Tetragonal BaSn2PAs from first principles

BaSn2PAs was derived from BaZn2PAs (P4mm; itself a randomly generated crystal) by replacing Zn by Sn.

Structure relaxed by r2SCAN in the program VASP. Relaxed separately: PBEsol (GPAW) and the machine-learned potential PET-MAD-S 1.6.

Computing times, on virtual CPUs of a shared Intel Xeon server
Method | k-points | One run
r2SCAN (VASP) | 9×9×5 | not given
r2SCAN (GPAW) | 9×9×5 | 76 s on 8 CPUs
PBEsol (GPAW) | 9×9×5 | 1.9 min on 2 CPUs
HSE06 (VASP) | 5×5×3 | not given
PET-MAD-S 1.6 | n/a | under 1 s on 1 CPU
One run is the wall time to compute the 5-atom cell from scratch, at fixed geometry with those k-points, plus any analysis of its bands, orbitals and charges, which differs between methods.

The cell's proportions changed by 39% as it relaxed. A machine-learned potential finds that this structure, once disturbed, distorts and gains at least 176 meV per atom. The formation energy's elemental references include orthorhombic P. The density of states is a broadened average over interpolated bands, and can be 20% or more from the value at the Fermi level itself.

The crystal is tetragonal (P4mm). Its primitive cell in POSCAR format:
BaSn2PAs
1.0
5.1916 0 0
0 5.1916 0
0 0 6.369
P Sn As Ba
1 2 1 1
Direct
0.5 0.5 0.462
0 0.5 0.5509
0.5 0 0.5509
0 0 0.7615
0.5 0.5 0.9749

Property | r2SCAN | PBEsol | PET-MAD-S 1.6
Formation energy (eV/atom) | −0.288 | −0.261 | −0.298
Volume per atom (Å³) | 34.33 | 33.40 | 35.00
Density of states at E_F (states/eV per atom) | 0.49 | 0.50 | n/a

It has no band gap in r2SCAN.

At 0 K, PET-MAD-S 1.6 finds almost no stiffness against one strain.